Relaxed surfaces of LuFeB2 (Pnma)

Miller indices refer to the conventional cell with roughly a = 5.7 Å, b = 5.1 Å, c = 6.0 Å. A slab's termination, or an adsorbate's site, needn't be the most stable one. Unless it was free, the lattice is the bulk crystal's, which may come from another functional.

A (101) slab (24 B, 12 Fe and 12 Lu atoms), relaxed in r2SCAN:
48
Lattice="5.0976 0 0 0 8.3531 0 0 0 26.6049" pbc="T T F"
Lu 1.274 1.53 7.685
Lu 3.823 5.605 7.687
Fe 3.823 0.129 7.771
B 0.442 3.849 8.487
B 2.107 3.849 8.487
B 0.41 7.608 8.675
B 2.139 7.608 8.675
Fe 3.823 2.698 8.953
Fe 1.274 5.707 9.11
B 2.929 0.721 9.517
B 4.718 0.721 9.517
B 2.97 4.52 9.866
B 4.676 4.52 9.866
Lu 3.823 6.826 10.51
Lu 1.274 2.684 10.584
Fe 1.274 8.265 10.627
Lu 3.823 1.232 11.848
Fe 3.823 4.053 11.808
Lu 1.274 5.463 11.917
B 0.407 7.756 12.579
B 2.142 7.756 12.579
B 0.405 3.219 12.914
B 2.144 3.219 12.914
Fe 1.274 1.257 13.29
Fe 3.823 6.581 13.315
B 2.954 4.619 13.691
B 4.693 4.619 13.691
B 2.955 0.082 14.026
B 4.691 0.082 14.026
Lu 3.823 2.375 14.687
Fe 1.274 3.785 14.796
Lu 1.274 6.606 14.757
Lu 3.823 5.154 16.021
Fe 3.823 7.926 15.978
Lu 1.274 1.012 16.095
B 0.422 3.318 16.739
B 2.127 3.318 16.739
B 0.38 7.117 17.088
B 2.169 7.117 17.088
Fe 3.823 2.131 17.495
Fe 1.274 5.14 17.652
B 2.958 0.23 17.93
B 4.688 0.23 17.93
B 2.991 3.989 18.118
B 4.656 3.989 18.118
Fe 1.274 7.709 18.834
Lu 1.274 2.233 18.917
Lu 3.823 6.308 18.919

A (201) slab (32 B, 16 Fe and 16 Lu atoms, net moment 0.7 μB), relaxed in r2SCAN with the first 25 atoms held:
64
Lattice="5.0976 0 0 0 13.4495 0 0 0 26.6258" pbc="T T F"
Lu 1.274 2.105 11.239
Lu 3.823 0.329 11.991
B 0.406 11.822 12.117
B 2.143 11.822 12.117
B 2.954 8.494 12.19
B 4.692 8.494 12.19
Lu 3.823 6.044 12.465
Fe 3.823 10.465 12.453
Fe 3.823 3.006 12.798
Fe 1.274 7.37 13.021
Lu 1.274 4.331 13.353
Fe 1.274 13.36 13.366
B 0.406 1.882 13.629
B 2.143 1.882 13.629
B 2.954 12.003 13.701
B 4.692 12.003 13.701
Lu 1.274 10.047 13.828
Lu 3.823 8.27 14.58
B 0.406 6.315 14.706
B 2.143 6.315 14.706
B 2.954 2.986 14.779
B 4.692 2.986 14.779
Fe 3.823 4.958 15.042
Lu 3.823 0.536 15.054
Fe 3.823 10.947 15.387
Fe 3.823 0.478 7.869
Lu 1.274 2.058 8.122
B 0.454 13.146 8.505
B 2.095 13.146 8.505
Lu 3.823 5.781 9.404
B 0.443 3.896 9.621
B 2.106 3.896 9.621
B 2.949 0.697 9.689
B 4.698 0.697 9.689
Fe 3.823 2.674 9.697
Lu 3.823 11.662 9.756
Fe 3.823 8.482 10.332
Fe 1.274 12.916 10.41
Lu 1.274 9.768 10.719
Fe 1.274 5.44 10.795
B 0.405 7.357 10.987
B 2.144 7.357 10.987
B 2.973 4.08 11.133
B 4.674 4.08 11.133
Fe 1.274 1.894 15.616
Lu 1.274 12.191 15.897
Fe 1.274 7.744 16.11
B 2.993 6.535 16.208
B 4.654 6.535 16.208
B 0.38 9.774 16.18
B 2.169 9.774 16.18
Lu 1.274 4.656 16.488
B 0.41 0.677 17.194
B 2.139 0.677 17.194
Lu 3.823 2.721 17.246
B 2.955 10.887 17.426
B 4.691 10.887 17.426
Fe 3.823 12.803 17.553
Lu 3.823 8.44 17.702
Fe 1.274 9.773 18.02
Fe 1.274 1.994 18.549
B 3.003 0.874 18.713
B 4.644 0.874 18.713
Lu 1.274 12.424 18.957

A (011) slab (24 B, 12 Fe and 12 Lu atoms), relaxed in r2SCAN:
48
Lattice="5.7215 0 0 0 7.9387 0 0 0 26.2475" pbc="T T F"
Lu 2.943 1.772 7.639
Lu 5.639 5.742 7.639
B 5.099 3.378 7.968
B 3.483 7.347 7.968
B 5.051 2.044 8.975
Fe 1.071 3.275 9.044
B 3.531 6.014 8.975
Fe 1.79 7.244 9.044
B 0.824 1.168 9.34
B 2.036 5.137 9.34
Fe 3.795 3.953 9.404
Fe 4.787 7.922 9.404
B 0.765 0.072 10.738
B 2.096 4.041 10.737
Lu 2.828 1.562 10.814
Lu 0.032 5.531 10.814
Lu 5.676 2.402 11.53
Lu 2.906 6.371 11.53
B 3.616 3.902 11.636
B 4.966 7.871 11.636
Fe 1.043 0.039 12.866
Fe 1.817 4.009 12.866
B 3.614 2.788 12.973
B 4.968 6.758 12.973
B 2.107 1.877 13.274
B 0.753 5.846 13.274
Fe 3.904 0.657 13.381
Fe 4.678 4.626 13.381
B 2.106 0.763 14.611
B 0.755 4.733 14.611
Lu 0.045 2.264 14.718
Lu 2.815 6.233 14.718
Lu 2.893 3.104 15.434
Lu 5.689 7.073 15.434
B 3.626 0.624 15.51
B 4.956 4.594 15.51
Fe 1.926 0.713 16.844
Fe 0.934 4.682 16.844
B 4.897 3.498 16.908
B 3.685 7.467 16.908
Fe 4.65 1.391 17.203
Fe 3.932 5.36 17.203
B 0.67 2.621 17.273
B 2.191 6.591 17.272
B 0.622 1.288 18.28
B 2.238 5.257 18.279
Lu 2.779 2.893 18.609
Lu 0.082 6.863 18.609

A (112) slab (40 B, 20 Fe and 20 Lu atoms), relaxed in r2SCAN:
80
Lattice="7.663 0 0 -0.8809 9.7459 0 0 0 26.9739" pbc="T T F"
B 1.708 9.325 8.122
Fe 6.99 6.535 8.172
Lu 4.118 1.374 8.411
B 3.228 3.709 8.434
Lu 3.69 6.091 8.434
B 0.561 8.177 8.416
B 0.422 2.586 8.582
Fe 1.276 4.493 8.688
Lu 5.49 8.793 8.834
Fe 1.115 0.634 8.863
Lu 5.957 3.928 8.88
B 2.056 2.616 8.967
B 1.173 6.63 9.035
B 6.897 1.575 9.18
Fe 2.489 8.254 9.512
B -0.062 5.611 9.924
B 5.883 6.289 9.926
Fe 3.489 3.533 10.468
B 7.5 0.587 10.579
B 4.751 5.265 10.768
B 3.818 9.332 10.754
Fe 5.548 1.589 10.86
Lu 0.402 3.097 11.034
Lu -0.073 7.997 10.955
Fe 4.555 7.346 11.224
Lu 2.581 0.923 11.271
Lu 2.089 5.826 11.268
B 5.382 3.689 11.409
B 5.48 9.323 11.381
B 2.669 8.326 11.623
Fe 6.694 5.372 11.784
B 4.235 2.662 12.249
B 2.552 3.285 12.392
Fe 0.07 0.583 12.753
B 3.256 7.375 13.011
B 1.395 2.271 13.197
B 0.414 6.354 13.162
Lu 4.728 0.118 13.313
Lu 4.209 5.035 13.302
Fe 1.334 8.34 13.315
Lu 6.321 2.857 13.658
Fe 1.17 4.38 13.656
Lu 5.959 7.685 13.67
B 1.99 0.703 13.775
B 2.091 6.367 13.81
B 6.912 5.345 13.961
Fe 3.316 2.392 14.219
B -0.048 9.436 14.58
B 6.814 0.313 14.723
Fe 3.473 7.349 15.187
B -0.164 4.394 15.349
B 4.688 3.398 15.59
B 4.786 9.031 15.562
Lu 0.805 2.052 15.701
Fe 5.613 5.374 15.748
Lu 0.415 6.895 15.704
Lu 2.102 9.623 15.937
Lu 2.578 4.723 16.017
Fe 5.5 1.386 16.111
B 6.349 3.389 16.217
B 5.416 7.455 16.204
B 3.548 2.387 16.392
Fe 6.678 9.187 16.504
B 4.284 6.431 17.046
B 2.567 7.109 17.048
Fe 0.016 4.467 17.46
B 4.152 1.4 17.792
B 1.331 6.09 17.937
B 1.329 0.359 18.005
Fe 2.27 2.341 18.109
Lu 4.678 3.928 18.137
Lu 4.211 8.792 18.092
Fe 1.228 8.228 18.283
B 2.963 0.388 18.389
Lu 6.478 6.629 18.537
B -0.724 9.011 18.538
Lu 6.93 1.601 18.561
B 1.943 4.543 18.556
Fe 3.177 6.184 18.8
B 0.796 3.396 18.851
